Relaxed structures: In0.75Al0.25As/In0.875Al0.125As0.375P0.625 on InP(110)

Each layer is strained to the substrate's lattice, and an alloy is one quasirandom cell.

Bulk In0.875Al0.125As0.375P0.625, strained in its (110) plane (2 Al, 6 As, 14 In and 10 P atoms), relaxed in r2SCAN+rVV10:
32
Lattice="8.3226 0 0 0 11.77 0 0 0 8.3722" pbc="T T T"
As 2.096 4.38 1.028
P 6.224 4.379 1.029
In 4.203 5.944 1.045
In 8.279 5.893 0.996
P 2.096 10.275 1.035
P 6.228 10.276 1.035
In 4.167 11.74 0.997
In 8.319 11.696 1.047
P 4.175 7.405 3.149
As 8.312 7.403 3.146
As 4.181 1.346 3.239
As 8.301 1.352 3.243
In 2.083 2.885 3.169
In 6.237 2.962 3.167
In 2.128 8.913 3.182
In 6.198 8.932 3.182
As 2.095 4.439 5.246
P 6.225 4.429 5.246
In 4.205 5.956 5.234
Al 8.316 11.692 5.239
In 8.277 5.907 5.279
P 2.094 10.451 5.252
P 6.23 10.451 5.252
Al 4.169 11.733 5.281
P 4.182 1.348 7.218
As 8.304 1.356 7.227
In 2.13 2.837 7.289
In 6.194 2.915 7.292
P 4.173 7.406 7.317
P 8.31 7.409 7.317
In 2.083 8.866 7.289
In 6.24 8.885 7.288

A superlattice of the two layers (12 Al, 44 As, 52 In and 20 P atoms), relaxed in r2SCAN:
128
Lattice="8.3226 0 0 0 11.77 0 0 0 33.8394" pbc="T T T"
As 2.092 4.362 1.018
As 6.228 4.352 1.015
In 4.162 5.932 1.003
In 8.319 5.917 1.047
In 4.163 0.039 1.088
In 8.321 0.012 1.088
As 2.088 10.246 1.123
As 6.234 10.25 1.107
As 0.004 1.515 3.227
As 4.15 1.417 3.345
In 2.106 3.035 3.265
In 6.212 3.03 3.286
As 4.157 7.226 3.293
As 0.002 7.269 3.318
In 2.102 8.815 3.315
In 6.219 8.801 3.272
As 6.144 10.386 5.342
In 0.024 0.006 5.352
Al 4.144 0.005 5.366
As 2.079 4.605 5.36
As 6.242 4.636 5.382
Al 4.145 5.941 5.373
Al 0.015 5.951 5.378
As 2.184 10.301 5.483
As 4.164 1.408 7.375
In 2.103 2.997 7.427
In 6.218 3.008 7.441
As 0.099 7.394 7.376
As 4.063 7.366 7.383
In 6.228 8.835 7.438
As 8.32 1.496 7.478
Al 2.098 8.83 7.459
As 2.085 10.158 9.542
In 4.141 0.005 9.607
As 2.093 4.392 9.621
As 6.232 4.418 9.633
In 0.016 5.949 9.598
In 4.148 5.954 9.605
As 6.241 10.246 9.632
In 0.024 11.766 9.612
As 0.009 1.474 11.775
In 2.102 3.002 11.82
In 6.218 3.001 11.842
In 2.097 8.848 11.832
In 6.226 8.835 11.826
As 4.148 1.386 11.865
As 0.003 7.302 11.858
As 4.158 7.272 11.868
In 0.021 0.019 13.932
Al 4.146 0.011 13.904
As 2.079 4.602 13.894
As 6.244 4.625 13.934
Al 4.147 5.942 13.92
Al 0.015 5.954 13.898
As 6.145 10.393 13.913
As 2.182 10.307 14.026
As 4.172 1.429 15.899
As 4.064 7.345 15.944
As 0.098 7.388 15.897
In 2.107 3.01 15.975
In 6.216 3.047 16.039
Al 2.102 8.829 16.014
In 6.224 8.825 16
As 8.315 1.516 16.057
P 2.09 10.165 17.982
In 4.144 11.685 18.049
In 8.299 5.906 18.089
P 6.235 10.254 18.093
In 0.021 11.662 18.103
As 2.098 4.393 18.176
P 6.228 4.428 18.174
In 4.189 5.946 18.179
In 6.239 2.917 20.241
As 8.31 7.412 20.235
In 2.122 8.915 20.224
As 4.179 1.292 20.301
As 8.303 1.296 20.319
In 2.08 2.83 20.26
P 4.178 7.427 20.252
In 6.204 8.944 20.265
As 2.096 4.413 22.321
P 6.223 4.398 22.315
In 4.205 5.936 22.31
P 2.094 10.434 22.313
P 6.23 10.439 22.346
Al 8.317 11.67 22.33
In 8.276 5.883 22.351
Al 4.168 11.715 22.367
P 4.179 1.33 24.304
As 8.306 1.341 24.31
In 2.13 2.825 24.375
In 6.194 2.897 24.371
P 4.173 7.382 24.397
P 8.31 7.381 24.396
In 2.082 8.843 24.351
In 6.24 8.861 24.372
As 2.096 4.361 26.492
P 6.223 4.362 26.476
In 4.2 5.925 26.5
In 8.28 5.875 26.459
P 2.094 10.252 26.474
P 6.229 10.258 26.487
In 4.165 11.72 26.457
In 8.32 11.679 26.499
In 2.083 2.865 28.633
In 6.236 2.943 28.607
P 4.175 7.386 28.602
As 8.311 7.379 28.618
In 2.126 8.89 28.624
In 6.199 8.912 28.633
As 4.181 1.324 28.705
As 8.3 1.333 28.696
As 2.096 4.42 30.713
P 6.222 4.411 30.684
In 4.203 5.939 30.691
P 2.092 10.431 30.69
P 6.229 10.433 30.699
Al 8.318 11.662 30.683
In 8.276 5.886 30.763
Al 4.165 11.709 30.75
P 4.172 1.311 32.699
As 8.312 1.322 32.664
In 2.126 2.813 32.749
In 6.196 2.857 32.695
In 2.076 8.858 32.727
In 6.244 8.873 32.732
P 4.168 7.41 32.763
P 8.313 7.396 32.804
